Relaxed structures: Tl(0001) on NaCl(110) (rock salt structure)

The metal film is strained to fit the substrate, and the learned potential PET-MAD placed it. DFT then relaxed the substrate's upper half and the film's two nearest planes, with the rest of the film rigid.

The strained film alone (40 Tl atoms), relaxed in r2SCAN+rVV10:
40
Lattice="3.9366 5.5672 0 -11.8098 11.1344 0 0 0 30.2914" pbc="T T F"
Tl 0.601 6.317 16.646
Tl -2.969 6.846 16.649
Tl -8.061 10.758 16.634
Tl -11.595 11.325 16.636
Tl -1.365 3.55 16.72
Tl -6.527 7.395 16.705
Tl -0.991 9.654 16.671
Tl -4.545 10.189 16.653
Tl -6.115 13.554 16.722
Tl -9.64 14.126 16.727
Tl 0.183 2.24 19.338
Tl 2.168 5.044 19.327
Tl -1.383 5.599 19.328
Tl -4.936 6.13 19.333
Tl 0.572 8.367 19.332
Tl -2.971 8.909 19.321
Tl -6.513 9.471 19.325
Tl -10.037 10.053 19.324
Tl -4.554 12.246 19.337
Tl -8.085 12.817 19.335
Tl -1.382 3.517 21.889
Tl 0.586 6.3 21.889
Tl -2.957 6.857 21.889
Tl -6.5 7.414 21.889
Tl -0.989 9.64 21.889
Tl -4.532 10.197 21.889
Tl -8.075 10.754 21.889
Tl -11.617 11.311 21.889
Tl -6.106 13.537 21.889
Tl -9.649 14.094 21.889
Tl 0.323 2.218 24.647
Tl 2.292 5.001 24.647
Tl -1.251 5.558 24.647
Tl -4.794 6.115 24.647
Tl 0.717 8.341 24.647
Tl -2.826 8.898 24.647
Tl -6.369 9.455 24.647
Tl -9.912 10.012 24.647
Tl -4.4 12.238 24.647
Tl -7.943 12.795 24.647

The substrate's slab alone (25 Cl and 25 Na atoms), relaxed in r2SCAN+rVV10:
50
Lattice="3.9366 5.5672 0 -11.8098 11.1344 0 0 0 30.2914" pbc="T T F"
Cl -5.898 5.567 5.5
Cl -1.961 5.567 5.5
Cl 1.975 5.567 5.5
Cl -9.835 11.134 5.5
Cl -5.898 11.134 5.5
Na -1.974 2.788 5.679
Na 1.963 2.788 5.679
Na -5.91 8.355 5.679
Na -1.974 8.355 5.679
Na -5.91 13.923 5.679
Na -3.927 5.569 7.423
Na 0.01 5.569 7.423
Na -11.8 11.137 7.423
Na -7.864 11.137 7.423
Na -3.927 11.137 7.423
Cl 0 2.784 7.505
Cl -7.873 8.351 7.505
Cl -3.937 8.351 7.505
Cl 0 8.351 7.505
Cl -7.873 13.918 7.505
Na -1.968 2.784 9.481
Na 1.968 2.784 9.481
Cl -5.905 5.567 9.481
Cl -1.968 5.567 9.481
Cl 1.968 5.567 9.481
Na -5.905 8.351 9.481
Na -1.968 8.351 9.481
Cl -9.841 11.134 9.481
Cl -5.905 11.134 9.481
Na -5.905 13.918 9.481
Cl -0.001 2.785 11.452
Na -3.95 5.572 11.539
Na -0.014 5.572 11.539
Na 3.923 5.572 11.539
Cl -7.874 8.352 11.452
Cl -3.937 8.352 11.452
Cl -0.001 8.352 11.452
Na -7.887 11.139 11.539
Na -3.95 11.139 11.539
Cl -7.874 13.919 11.452
Na -1.974 2.795 13.275
Na 1.963 2.795 13.275
Na -5.91 8.362 13.275
Na -1.974 8.362 13.275
Na -5.91 13.929 13.275
Cl -1.983 5.567 13.451
Cl 1.954 5.567 13.451
Cl -9.856 11.134 13.451
Cl -5.92 11.134 13.451
Cl -1.983 11.134 13.451

The strained film alone (40 Tl atoms), relaxed in r2SCAN+rVV10:
40
Lattice="3.9366 5.5672 0 -11.8098 11.1344 0 0 0 30.2914" pbc="T T F"
Tl -1.409 3.537 15.894
Tl 0.559 6.321 15.894
Tl -2.984 6.878 15.894
Tl -6.527 7.434 15.894
Tl -1.016 9.661 15.894
Tl -4.559 10.218 15.894
Tl -8.102 10.775 15.894
Tl -11.645 11.331 15.894
Tl -6.133 13.558 15.894
Tl -9.676 14.115 15.894
Tl 0.217 2.227 18.529
Tl 2.185 5.01 18.529
Tl -1.358 5.567 18.529
Tl -4.901 6.124 18.529
Tl 0.611 8.351 18.529
Tl -2.932 8.908 18.529
Tl -6.475 9.464 18.529
Tl -10.018 10.021 18.529
Tl -4.507 12.248 18.529
Tl -8.05 12.805 18.529
Tl -1.372 3.52 21.076
Tl 0.596 6.304 21.076
Tl -2.947 6.86 21.076
Tl -6.49 7.417 21.076
Tl -0.978 9.644 21.076
Tl -4.521 10.201 21.076
Tl -8.064 10.757 21.076
Tl -11.607 11.314 21.076
Tl -6.096 13.541 21.076
Tl -9.639 14.098 21.076
Tl 0.334 2.221 23.834
Tl 2.302 5.005 23.834
Tl -1.241 5.561 23.834
Tl -4.784 6.118 23.834
Tl 0.728 8.345 23.834
Tl -2.815 8.902 23.834
Tl -6.358 9.458 23.834
Tl -9.901 10.015 23.834
Tl -4.39 12.242 23.834
Tl -7.933 12.799 23.834
